Relaxed crystal structures

GaMo4Te4Se4 (F-43m), relaxed in r2SCAN+rVV10:
{"group": "F-43m", "cell": {"a": 10.676}, "sites": [["Ga", "4a", 0, 0, 0], ["Mo", "16e", 0.4047, 0.4047, 0.4047], ["Te", "16e", 0.1373, 0.1373, 0.1373], ["Se", "16e", 0.6314, 0.6314, 0.6314]]}

BaGdAgTe3 (Cmcm), relaxed in r2SCAN+rVV10:
{"group": "Cmcm", "cell": {"a": 4.52, "b": 14.989, "c": 11.461}, "sites": [["Ag", "4c", 0, 0.469, 0.25], ["Ba", "4c", 0, 0.7547, 0.25], ["Gd", "4a", 0, 0, 0], ["Te", "4c", 0, 0.0801, 0.25], ["Te", "8f", 0, 0.3601, 0.0528]]}

Gd3As2Te (P-3m1), relaxed in r2SCAN+rVV10:
{"group": "P-3m1", "cell": {"a": 4.201, "c": 10.445}, "sites": [["Gd", "1a", 0, 0, 0], ["Gd", "2d", "1/3", "2/3", 0.3068], ["As", "2d", "1/3", "2/3", 0.8395], ["Te", "1b", 0, 0, 0.5]]}
